Relaxed structures from a DFT study of interstitial H at the Σ5 (310)[001] symmetric tilt grain boundary in CsCl-type RuAl

They can include metastable forms and reference structures, such as a clean host or a free molecule. Learned potentials proposed many of the starting structures, and made any amorphous part.

A periodic cell (Al78HRu78), relaxed in r2SCAN with the first 24 atoms held:
157
Lattice="8.9491 0 0 0 9.4332 0 0 0 25.0331" pbc="T T T"
Ru 1.492 8.683 0.612
Ru 4.475 8.683 0.612
Ru 7.458 8.683 0.612
Al 0 4.099 0.861
Al 2.983 4.099 0.861
Al 5.966 4.099 0.861
Ru 1.492 5.923 1.692
Ru 4.475 5.923 1.692
Ru 7.458 5.923 1.692
Al 0 0.98 1.961
Al 2.983 0.98 1.961
Al 5.966 0.98 1.961
Al 0 8.631 23.527
Al 2.983 8.631 23.527
Al 5.966 8.631 23.527
Ru 1.492 3.82 23.87
Ru 4.475 3.82 23.87
Ru 7.458 3.82 23.87
Al 0 1.786 24.472
Al 2.983 1.786 24.472
Al 5.966 1.786 24.472
Ru 0 6.539 24.729
Ru 2.983 6.539 24.729
Ru 5.966 6.539 24.729
Ru 1.492 2.961 2.542
Ru 4.474 2.961 2.542
Ru 7.458 2.961 2.542
Al 0 7.754 2.628
Al 2.983 7.754 2.628
Al 5.966 7.754 2.627
Al 0 4.813 3.619
Al 2.984 4.813 3.619
Al 5.966 4.814 3.619
Ru 1.491 0.107 3.686
Ru 4.475 0.107 3.685
Ru 7.457 0.107 3.685
Al 0 2.038 4.536
Al 2.984 2.038 4.536
Al 5.967 2.038 4.536
Ru 1.491 6.725 4.481
Ru 4.475 6.726 4.48
Ru 7.457 6.726 4.48
Ru 1.492 3.883 5.485
Ru 4.476 3.882 5.485
Ru 7.457 3.882 5.485
Al 0.001 8.564 5.545
Al 2.983 8.563 5.545
Al 5.966 8.563 5.546
Ru 1.493 1.054 6.428
Ru 4.476 1.053 6.429
Ru 7.458 1.053 6.429
Al 2.989 5.81 6.359
Al 5.967 5.81 6.359
Al 8.945 5.81 6.359
Al 2.991 2.904 7.382
Al 5.967 2.902 7.39
Al 8.944 2.904 7.382
Ru 1.492 7.638 7.404
Ru 4.477 7.64 7.406
Ru 7.457 7.64 7.406
Ru 1.494 4.848 8.216
Ru 4.483 4.846 8.229
Ru 7.453 4.846 8.229
Al 2.988 0.127 8.3
Al 5.967 0.131 8.304
Al 8.948 0.127 8.3
Ru 1.494 1.999 9.326
Al 0.003 6.632 9.291
Al 2.983 6.632 9.291
Al 5.968 6.626 9.296
Ru 4.474 2.008 9.363
Ru 7.463 2.008 9.362
Al 0.007 3.978 9.97
Al 2.98 3.978 9.971
Al 5.968 3.964 10.02
Ru 1.494 8.503 10.183
Ru 4.478 8.491 10.184
Ru 7.458 8.492 10.184
Al 2.993 0.82 11.008
Al 5.968 0.812 11.014
Al 8.943 0.82 11.008
Ru 1.492 5.633 11.328
Ru 4.472 5.63 11.34
Ru 7.463 5.63 11.34
Al 0.013 7.676 11.968
Al 2.973 7.676 11.968
Al 5.968 7.67 11.968
Ru 3.176 2.95 12.136
Ru 8.755 2.951 12.134
Ru 5.966 2.901 12.238
H 1.49 2.401 12.702
Ru 1.494 0.586 13.105
Ru 4.496 0.729 13.145
Ru 7.44 0.728 13.144
Al -0.001 5.311 13.372
Al 2.986 5.311 13.372
Al 5.968 5.323 13.381
Ru 1.492 3.49 14.195
Ru 4.489 3.486 14.261
Ru 7.446 3.486 14.261
Al 2.993 8.42 14.493
Al 5.967 8.426 14.492
Al 8.942 8.42 14.494
Ru 1.493 6.447 15.068
Ru 4.475 6.448 15.066
Ru 7.46 6.448 15.066
Al 5.967 1.649 15.168
Al 0.009 1.652 15.151
Al 2.976 1.652 15.151
Al 0.013 4.599 16.139
Al 2.973 4.599 16.139
Al 5.967 4.612 16.159
Ru 1.493 9.304 16.214
Ru 4.476 9.309 16.217
Ru 7.459 9.309 16.218
Ru 1.493 2.694 17.009
Ru 4.476 2.695 17.016
Ru 7.459 2.695 17.016
Al 0.003 7.378 17.063
Al 2.982 7.378 17.063
Al 5.967 7.377 17.064
Ru 1.493 5.541 18.014
Ru 4.471 5.541 18.013
Ru 7.463 5.541 18.013
Al 0.004 0.865 18.074
Al 2.981 0.865 18.074
Al 5.967 0.864 18.078
Al 0.003 3.621 18.893
Al 2.981 3.621 18.893
Al 5.966 3.624 18.895
Ru 1.492 8.375 18.954
Ru 4.474 8.375 18.952
Ru 7.459 8.375 18.952
Ru 1.491 1.796 19.933
Ru 4.474 1.797 19.934
Ru 7.458 1.797 19.934
Al 0 6.531 19.915
Al 2.983 6.531 19.915
Al 5.966 6.529 19.911
Ru 1.491 4.599 20.763
Ru 4.474 4.598 20.763
Ru 7.458 4.598 20.763
Al 0 9.307 20.821
Al 2.983 9.307 20.821
Al 5.966 9.307 20.82
Al 0.001 2.821 21.82
Al 2.982 2.821 21.82
Al 5.966 2.821 21.82
Ru 1.492 7.442 21.874
Ru 4.475 7.442 21.873
Ru 7.457 7.442 21.873
Al 0 5.482 22.533
Al 2.983 5.482 22.533
Al 5.966 5.482 22.533
Ru 4.475 0.95 22.701
Ru 7.458 0.95 22.701
Ru 1.492 0.95 22.701

A periodic cell (Al78HRu78), relaxed in r2SCAN with the first 24 atoms held:
157
Lattice="8.9491 0 0 0 9.4332 0 0 0 25.0331" pbc="T T T"
Ru 1.492 8.683 0.612
Ru 4.475 8.683 0.612
Ru 7.458 8.683 0.612
Al 0 4.099 0.861
Al 2.983 4.099 0.861
Al 5.966 4.099 0.861
Ru 1.492 5.923 1.692
Ru 4.475 5.923 1.692
Ru 7.458 5.923 1.692
Al 0 0.98 1.961
Al 2.983 0.98 1.961
Al 5.966 0.98 1.961
Al 0 8.631 23.527
Al 2.983 8.631 23.527
Al 5.966 8.631 23.527
Ru 1.492 3.82 23.87
Ru 4.475 3.82 23.87
Ru 7.458 3.82 23.87
Al 0 1.786 24.472
Al 2.983 1.786 24.472
Al 5.966 1.786 24.472
Ru 0 6.539 24.729
Ru 2.983 6.539 24.729
Ru 5.966 6.539 24.729
Ru 1.492 2.959 2.543
Ru 4.475 2.958 2.541
Ru 7.458 2.958 2.541
Al 0.001 7.752 2.629
Al 2.983 7.752 2.629
Al 5.966 7.751 2.629
Al 0 4.808 3.62
Al 2.983 4.808 3.62
Al 5.966 4.808 3.619
Ru 1.492 0.102 3.685
Ru 4.475 0.102 3.685
Ru 7.458 0.102 3.685
Al 0.001 2.031 4.537
Al 2.983 2.03 4.537
Al 5.967 2.03 4.537
Ru 1.491 6.717 4.483
Ru 4.473 6.718 4.481
Ru 7.459 6.718 4.481
Ru 1.492 3.873 5.486
Ru 4.476 3.872 5.485
Ru 7.458 3.872 5.485
Al 0.002 8.552 5.546
Al 2.982 8.552 5.546
Al 5.966 8.553 5.545
Ru 1.493 1.041 6.429
Ru 4.476 1.039 6.429
Ru 7.459 1.039 6.428
Al 0.002 5.795 6.364
Al 2.983 5.795 6.364
Al 5.967 5.799 6.356
Al -0.001 2.888 7.384
Al 2.987 2.888 7.384
Al 5.968 2.883 7.389
Ru 1.493 7.621 7.407
Ru 4.476 7.624 7.404
Ru 7.458 7.624 7.404
Ru 1.494 4.824 8.239
Ru 4.484 4.827 8.224
Ru 7.453 4.827 8.224
Al 0.001 0.109 8.299
Al 2.986 0.109 8.299
Al 5.968 0.114 8.301
Ru 1.494 1.976 9.336
Al 2.99 6.607 9.292
Al 5.968 6.611 9.293
Al 8.946 6.607 9.292
Ru 4.475 1.981 9.358
Ru 7.463 1.981 9.357
Al 3.008 3.946 9.978
Al 5.969 3.945 10.007
Al 8.929 3.946 9.977
Ru 1.494 8.468 10.185
Ru 4.477 8.479 10.181
Ru 7.46 8.479 10.181
Al 0.009 0.795 11.014
Al 2.98 0.795 11.014
Al 5.969 0.802 11.018
Ru 4.481 5.617 11.334
Ru 7.455 5.618 11.334
Ru 1.494 5.583 11.365
Al 0 7.648 11.958
Al 2.988 7.648 11.958
Al 5.968 7.657 11.96
Ru 3.106 2.905 12.171
Ru 5.967 2.903 12.223
Ru 8.827 2.905 12.17
H 1.493 3.802 12.163
Ru 1.495 0.731 13.126
Ru 4.484 0.745 13.142
Ru 7.455 0.745 13.142
Al 3.032 5.354 13.401
Al 5.969 5.35 13.388
Al 8.905 5.355 13.401
Ru 1.493 3.522 14.189
Ru 4.492 3.508 14.239
Ru 7.444 3.508 14.238
Al 5.969 8.448 14.487
Al 0.004 8.451 14.479
Al 2.984 8.451 14.479
Al 0.013 1.685 15.139
Al 2.975 1.685 15.139
Ru 1.494 6.476 15.058
Ru 4.482 6.48 15.093
Ru 7.455 6.48 15.094
Al 5.968 1.67 15.162
Al 0.009 4.623 16.14
Al 2.978 4.623 16.139
Al 5.968 4.628 16.158
Ru 1.494 9.332 16.206
Ru 4.473 9.332 16.21
Ru 7.464 9.332 16.21
Ru 1.494 2.718 17.001
Ru 4.476 2.715 17.008
Ru 7.461 2.715 17.008
Al 0.007 7.404 17.063
Al 2.98 7.404 17.062
Al 5.968 7.407 17.073
Ru 1.494 5.559 18.012
Ru 4.473 5.56 18.016
Ru 7.463 5.56 18.016
Al 0.005 0.882 18.069
Al 2.982 0.882 18.069
Al 5.968 0.88 18.07
Al 0.003 3.636 18.889
Al 2.982 3.636 18.89
Al 5.967 3.638 18.89
Ru 1.493 8.391 18.952
Ru 4.474 8.393 18.953
Ru 7.46 8.393 18.953
Ru 1.492 1.81 19.928
Ru 4.476 1.809 19.93
Ru 7.458 1.809 19.93
Al 0.002 6.543 19.914
Al 2.983 6.543 19.914
Al 5.967 6.543 19.912
Ru 1.492 4.608 20.761
Ru 4.475 4.607 20.762
Ru 7.458 4.607 20.762
Al 0.002 9.319 20.821
Al 2.982 9.319 20.821
Al 5.967 9.318 20.82
Al 0.001 2.826 21.818
Al 2.983 2.826 21.818
Al 5.967 2.826 21.82
Ru 1.492 7.449 21.872
Ru 4.475 7.449 21.871
Ru 7.458 7.448 21.871
Al 0.001 5.487 22.533
Al 2.983 5.487 22.533
Al 5.966 5.487 22.532
Ru 1.492 0.953 22.7
Ru 4.475 0.953 22.701
Ru 7.458 0.953 22.701

A periodic cell (Al78HRu78), relaxed in r2SCAN with the first 24 atoms held:
157
Lattice="8.9491 0 0 0 9.4332 0 0 0 25.0331" pbc="T T T"
Ru 1.492 8.683 0.612
Ru 4.475 8.683 0.612
Ru 7.458 8.683 0.612
Al 0 4.099 0.861
Al 2.983 4.099 0.861
Al 5.966 4.099 0.861
Ru 1.492 5.923 1.692
Ru 4.475 5.923 1.692
Ru 7.458 5.923 1.692
Al 0 0.98 1.961
Al 2.983 0.98 1.961
Al 5.966 0.98 1.961
Al 0 8.631 23.527
Al 2.983 8.631 23.527
Al 5.966 8.631 23.527
Ru 1.492 3.82 23.87
Ru 4.475 3.82 23.87
Ru 7.458 3.82 23.87
Al 0 1.786 24.472
Al 2.983 1.786 24.472
Al 5.966 1.786 24.472
Ru 0 6.539 24.729
Ru 2.983 6.539 24.729
Ru 5.966 6.539 24.729
Ru 1.492 2.96 2.543
Ru 4.475 2.961 2.544
Ru 7.458 2.961 2.543
Al 0.001 7.753 2.63
Al 2.982 7.753 2.63
Al 5.966 7.752 2.631
Al 0.001 4.81 3.622
Al 2.983 4.81 3.622
Al 5.966 4.812 3.622
Ru 1.492 0.106 3.687
Ru 4.475 0.105 3.686
Ru 7.458 0.105 3.685
Al 0.001 2.035 4.538
Al 2.983 2.035 4.539
Al 5.967 2.035 4.538
Ru 1.492 6.721 4.484
Ru 4.472 6.722 4.483
Ru 7.46 6.722 4.482
Ru 1.492 3.877 5.491
Ru 4.475 3.878 5.489
Ru 7.459 3.878 5.489
Al 0.002 8.561 5.547
Al 2.982 8.561 5.547
Al 5.967 8.56 5.546
Ru 4.473 1.049 6.43
Ru 7.462 1.049 6.43
Ru 1.493 1.052 6.44
Al 0.005 5.802 6.368
Al 2.98 5.802 6.368
Al 5.967 5.808 6.357
Al 0.004 2.899 7.395
Al 2.983 2.899 7.395
Al 5.968 2.893 7.388
Ru 1.493 7.635 7.408
Ru 4.475 7.633 7.405
Ru 7.46 7.633 7.405
Ru 1.494 4.835 8.25
Ru 4.486 4.839 8.227
Ru 7.451 4.839 8.227
Al 0.004 0.124 8.305
Al 2.983 0.124 8.305
Al 5.968 0.121 8.297
Ru 4.48 1.99 9.347
Ru 7.458 1.99 9.347
Al 0.003 6.625 9.293
Al 2.984 6.625 9.293
Al 5.968 6.617 9.295
Ru 1.494 2.01 9.391
Al 3.029 3.983 9.995
Al 5.969 3.954 10.011
Al 8.908 3.983 9.995
Ru 1.494 8.497 10.189
Ru 4.483 8.48 10.181
Ru 7.455 8.48 10.181
Al 3.015 0.786 11.022
Al 5.969 0.809 11.01
Al 8.924 0.786 11.022
H 1.493 2.82 11.1
Ru 1.494 5.646 11.34
Ru 4.478 5.63 11.348
Ru 7.458 5.63 11.348
Al 0.005 7.662 11.967
Al 2.982 7.662 11.967
Al 5.969 7.66 11.967
Ru 3.007 2.899 12.187
Ru 5.966 2.9 12.21
Ru 8.927 2.899 12.187
Ru 1.495 0.673 13.132
Ru 4.487 0.743 13.141
Ru 7.452 0.742 13.141
Al 0.007 5.322 13.373
Al 2.981 5.322 13.373
Al 5.968 5.321 13.378
Ru 1.493 3.493 14.221
Ru 4.474 3.496 14.225
Ru 7.461 3.496 14.224
Al 2.989 8.437 14.489
Al 5.968 8.442 14.486
Al 8.948 8.437 14.489
Al 0.007 1.664 15.144
Al 2.98 1.664 15.144
Ru 1.494 6.461 15.06
Ru 4.477 6.462 15.058
Ru 7.46 6.462 15.058
Al 5.968 1.671 15.157
Al 0.005 4.614 16.137
Al 2.982 4.614 16.138
Al 5.968 4.615 16.142
Ru 1.494 9.317 16.215
Ru 4.477 9.321 16.212
Ru 7.46 9.321 16.212
Ru 1.494 2.704 17.006
Ru 4.474 2.706 17.006
Ru 7.462 2.706 17.006
Al 0.001 7.388 17.058
Al 2.986 7.388 17.058
Al 5.968 7.388 17.057
Ru 1.493 5.55 18.007
Ru 4.476 5.55 18.008
Ru 7.46 5.55 18.008
Al 0.002 0.874 18.071
Al 2.985 0.874 18.071
Al 5.968 0.875 18.071
Al 0.002 3.63 18.889
Al 2.983 3.63 18.889
Al 5.967 3.63 18.888
Ru 1.492 8.383 18.949
Ru 4.476 8.383 18.948
Ru 7.458 8.383 18.948
Ru 1.492 1.803 19.93
Ru 4.476 1.804 19.93
Ru 7.458 1.803 19.93
Al 0.001 6.536 19.909
Al 2.984 6.536 19.909
Al 5.967 6.536 19.909
Ru 1.492 4.603 20.76
Ru 4.475 4.603 20.76
Ru 7.458 4.603 20.76
Al 0 9.312 20.818
Al 2.984 9.312 20.818
Al 5.966 9.313 20.818
Al 0 2.824 21.818
Al 2.984 2.824 21.818
Al 5.966 2.824 21.818
Ru 1.492 7.445 21.87
Ru 4.475 7.445 21.87
Ru 7.458 7.446 21.87
Al 0 5.485 22.532
Al 2.984 5.485 22.532
Al 5.966 5.485 22.531
Ru 1.492 0.952 22.7
Ru 4.475 0.951 22.7
Ru 7.458 0.951 22.7

A periodic cell (Al78HRu78), relaxed in r2SCAN with the first 24 atoms held:
157
Lattice="8.9491 0 0 0 9.4332 0 0 0 25.0331" pbc="T T T"
Ru 1.492 8.683 0.612
Ru 4.475 8.683 0.612
Ru 7.458 8.683 0.612
Al 0 4.099 0.861
Al 2.983 4.099 0.861
Al 5.966 4.099 0.861
Ru 1.492 5.923 1.692
Ru 4.475 5.923 1.692
Ru 7.458 5.923 1.692
Al 0 0.98 1.961
Al 2.983 0.98 1.961
Al 5.966 0.98 1.961
Al 0 8.631 23.527
Al 2.983 8.631 23.527
Al 5.966 8.631 23.527
Ru 1.492 3.82 23.87
Ru 4.475 3.82 23.87
Ru 7.458 3.82 23.87
Al 0 1.786 24.472
Al 2.983 1.786 24.472
Al 5.966 1.786 24.472
Ru 0 6.539 24.729
Ru 2.983 6.539 24.729
Ru 5.966 6.539 24.729
Ru 1.492 2.961 2.54
Ru 4.475 2.961 2.54
Ru 7.458 2.961 2.54
Al 0 7.754 2.628
Al 2.983 7.754 2.627
Al 5.966 7.754 2.627
Al 0 4.813 3.618
Al 2.984 4.813 3.617
Al 5.966 4.813 3.617
Ru 1.492 0.106 3.684
Ru 4.475 0.107 3.683
Ru 7.458 0.106 3.684
Al 0.001 2.039 4.533
Al 2.984 2.038 4.533
Al 5.966 2.038 4.533
Ru 1.492 6.725 4.479
Ru 4.475 6.725 4.478
Ru 7.457 6.725 4.479
Ru 1.494 3.882 5.482
Ru 4.476 3.881 5.482
Ru 7.457 3.882 5.482
Al 0.001 8.561 5.544
Al 2.984 8.561 5.544
Al 5.966 8.561 5.544
Ru 1.495 1.052 6.422
Ru 4.476 1.051 6.425
Ru 7.458 1.052 6.422
Al 0.001 5.81 6.356
Al 2.99 5.809 6.357
Al 5.961 5.809 6.357
Al 0.002 2.903 7.373
Al 2.99 2.903 7.381
Al 5.963 2.903 7.381
Ru 1.495 7.637 7.404
Ru 4.476 7.637 7.406
Ru 7.457 7.637 7.404
Ru 1.502 4.848 8.217
Ru 4.477 4.843 8.236
Ru 7.452 4.848 8.217
Al 0.002 0.125 8.291
Al 2.987 0.127 8.298
Al 5.967 0.126 8.298
Ru 1.495 2.003 9.33
Ru 7.46 2.003 9.331
Al 0.002 6.633 9.288
Al 2.985 6.627 9.297
Al 5.969 6.627 9.297
Ru 4.477 2.004 9.353
Al 0.003 3.976 9.942
Al 2.981 3.963 10
Al 5.974 3.963 10
Ru 1.494 8.499 10.181
Ru 4.477 8.492 10.184
Ru 7.461 8.5 10.181
Al 0.003 0.84 10.983
Al 2.987 0.826 11.004
Al 5.968 0.826 11.004
Ru 1.483 5.614 11.338
Ru 7.47 5.614 11.338
Ru 4.477 5.618 11.352
Al 0.003 7.68 11.963
Al 2.974 7.669 11.96
Al 5.98 7.669 11.96
Ru 8.943 2.993 12.12
Ru 3.038 2.926 12.2
Ru 5.914 2.926 12.2
Ru 1.526 0.624 13.112
Ru 7.429 0.625 13.113
Ru 4.478 0.755 13.133
H 0.004 1.546 13.248
Al 0.001 5.329 13.386
Al 2.976 5.326 13.381
Al 5.976 5.327 13.382
Ru 1.493 3.487 14.207
Ru 4.476 3.493 14.242
Ru 7.456 3.488 14.209
Al 0.002 8.408 14.5
Al 2.996 8.417 14.492
Al 5.957 8.417 14.492
Ru 1.493 6.444 15.086
Ru 4.476 6.444 15.069
Ru 7.459 6.444 15.087
Al 2.974 1.659 15.152
Al 5.978 1.659 15.153
Al 0.002 1.677 15.257
Al 0.002 4.588 16.143
Al 2.977 4.598 16.145
Al 5.974 4.598 16.146
Ru 1.496 9.304 16.213
Ru 4.476 9.315 16.213
Ru 7.457 9.303 16.213
Ru 1.505 2.701 17.031
Ru 4.476 2.693 17.012
Ru 7.448 2.701 17.032
Al 0.001 7.38 17.072
Al 2.987 7.38 17.068
Al 5.964 7.38 17.069
Ru 1.492 5.54 18.016
Ru 4.476 5.54 18.011
Ru 7.46 5.54 18.016
Al 0.001 0.863 18.076
Al 2.984 0.861 18.076
Al 5.967 0.861 18.076
Al 0.001 3.624 18.9
Al 2.99 3.626 18.902
Al 5.96 3.626 18.902
Ru 1.492 8.376 18.957
Ru 4.475 8.375 18.956
Ru 7.458 8.376 18.957
Ru 1.492 1.796 19.934
Ru 4.475 1.795 19.934
Ru 7.457 1.797 19.935
Al 0.001 6.53 19.915
Al 2.984 6.529 19.913
Al 5.966 6.529 19.913
Ru 1.492 4.599 20.767
Ru 4.475 4.6 20.769
Ru 7.458 4.599 20.767
Al 0 9.309 20.823
Al 2.983 9.308 20.823
Al 5.966 9.308 20.823
Al 0 2.82 21.82
Al 2.984 2.82 21.82
Al 5.966 2.821 21.82
Ru 1.492 7.442 21.874
Ru 4.475 7.442 21.874
Ru 7.458 7.442 21.874
Al 0 5.483 22.535
Al 2.982 5.483 22.535
Al 5.967 5.483 22.535
Ru 4.475 0.95 22.703
Ru 7.458 0.95 22.703
Ru 1.492 0.95 22.703

A periodic cell (Al78HRu78), relaxed in r2SCAN with the first 24 atoms held:
157
Lattice="8.9491 0 0 0 9.4332 0 0 0 25.0331" pbc="T T T"
Ru 1.492 8.683 0.612
Ru 4.475 8.683 0.612
Ru 7.458 8.683 0.612
Al 0 4.099 0.861
Al 2.983 4.099 0.861
Al 5.966 4.099 0.861
Ru 1.492 5.923 1.692
Ru 4.475 5.923 1.692
Ru 7.458 5.923 1.692
Al 0 0.98 1.961
Al 2.983 0.98 1.961
Al 5.966 0.98 1.961
Al 0 8.631 23.527
Al 2.983 8.631 23.527
Al 5.966 8.631 23.527
Ru 1.492 3.82 23.87
Ru 4.475 3.82 23.87
Ru 7.458 3.82 23.87
Al 0 1.786 24.472
Al 2.983 1.786 24.472
Al 5.966 1.786 24.472
Ru 0 6.539 24.729
Ru 2.983 6.539 24.729
Ru 5.966 6.539 24.729
Ru 1.492 2.958 2.54
Ru 4.475 2.958 2.539
Ru 7.458 2.958 2.54
Al 0 7.75 2.629
Al 2.983 7.751 2.629
Al 5.967 7.751 2.628
Al 0 4.807 3.619
Al 2.984 4.808 3.618
Al 5.966 4.808 3.618
Ru 1.492 0.101 3.682
Ru 4.475 0.101 3.682
Ru 7.458 0.101 3.682
Al 0.001 2.03 4.533
Al 2.984 2.03 4.533
Al 5.967 2.03 4.533
Ru 1.492 6.715 4.481
Ru 4.475 6.716 4.48
Ru 7.457 6.715 4.481
Ru 1.494 3.872 5.482
Ru 4.475 3.87 5.483
Ru 7.456 3.872 5.482
Al 0.001 8.55 5.542
Al 2.984 8.55 5.541
Al 5.966 8.55 5.541
Ru 1.495 1.037 6.421
Ru 4.476 1.039 6.423
Ru 7.457 1.037 6.421
Al 0.001 5.792 6.363
Al 2.988 5.792 6.362
Al 5.963 5.792 6.362
Al 0.002 2.883 7.364
Al 2.989 2.887 7.383
Al 5.964 2.887 7.383
Ru 1.496 7.621 7.399
Ru 4.476 7.622 7.401
Ru 7.456 7.621 7.399
Ru 1.499 4.825 8.231
Ru 4.477 4.821 8.238
Ru 7.454 4.825 8.231
Al 0.002 0.105 8.288
Al 2.99 0.109 8.292
Al 5.963 0.109 8.292
Ru 1.5 1.968 9.33
Ru 7.455 1.968 9.331
Al 0.002 6.612 9.276
Al 2.992 6.61 9.289
Al 5.961 6.61 9.289
Ru 4.477 1.984 9.354
Al 0.003 3.879 9.919
Al 2.983 3.939 10.01
Al 5.971 3.94 10.01
Ru 1.497 8.476 10.175
Ru 4.477 8.485 10.178
Ru 7.457 8.477 10.175
Al 0.003 0.796 10.994
Al 2.982 0.807 11.01
Al 5.973 0.806 11.01
Ru 1.495 5.631 11.341
Ru 4.476 5.612 11.349
Ru 7.458 5.631 11.341
H 0.002 4.638 11.614
Al 0.002 7.681 11.957
Al 2.996 7.669 11.96
Al 5.958 7.668 11.96
Ru 0.001 2.876 12.194
Ru 3.02 2.899 12.218
Ru 5.929 2.899 12.218
Ru 1.494 0.748 13.132
Ru 4.477 0.744 13.135
Ru 7.461 0.747 13.131
Al 2.978 5.353 13.389
Al 5.975 5.353 13.389
Al 0.002 5.392 13.459
Ru 1.494 3.515 14.209
Ru 4.476 3.519 14.228
Ru 7.458 3.515 14.208
Al 0.002 8.447 14.488
Al 2.983 8.45 14.486
Al 5.97 8.45 14.486
Ru 1.501 6.481 15.109
Ru 4.477 6.475 15.079
Ru 7.453 6.481 15.109
Al 0.002 1.687 15.152
Al 2.981 1.684 15.153
Al 5.972 1.684 15.152
Al 0.002 4.617 16.156
Al 2.982 4.622 16.152
Al 5.97 4.622 16.152
Ru 1.493 9.334 16.21
Ru 4.477 9.336 16.207
Ru 7.46 9.334 16.21
Ru 1.495 2.716 17.011
Ru 4.476 2.716 17.009
Ru 7.458 2.716 17.011
Al 0.002 7.408 17.076
Al 2.99 7.409 17.075
Al 5.963 7.409 17.075
Ru 1.494 5.56 18.022
Ru 4.476 5.559 18.017
Ru 7.459 5.56 18.022
Al 0.002 0.881 18.072
Al 2.985 0.88 18.071
Al 5.967 0.88 18.071
Al 0.001 3.637 18.894
Al 2.984 3.638 18.894
Al 5.966 3.638 18.894
Ru 1.493 8.393 18.957
Ru 4.475 8.394 18.958
Ru 7.458 8.393 18.957
Ru 1.492 1.81 19.931
Ru 4.475 1.81 19.931
Ru 7.458 1.81 19.931
Al 0.001 6.544 19.917
Al 2.985 6.543 19.916
Al 5.966 6.543 19.916
Ru 1.492 4.607 20.765
Ru 4.475 4.608 20.764
Ru 7.458 4.607 20.765
Al 0 9.32 20.823
Al 2.983 9.32 20.823
Al 5.967 9.32 20.823
Al 0 2.826 21.82
Al 2.984 2.826 21.82
Al 5.966 2.826 21.82
Ru 1.492 7.448 21.873
Ru 4.475 7.448 21.873
Ru 7.458 7.448 21.873
Al 0 5.487 22.534
Al 2.983 5.487 22.534
Al 5.966 5.487 22.534
Ru 1.492 0.953 22.702
Ru 4.475 0.953 22.702
Ru 7.458 0.953 22.702
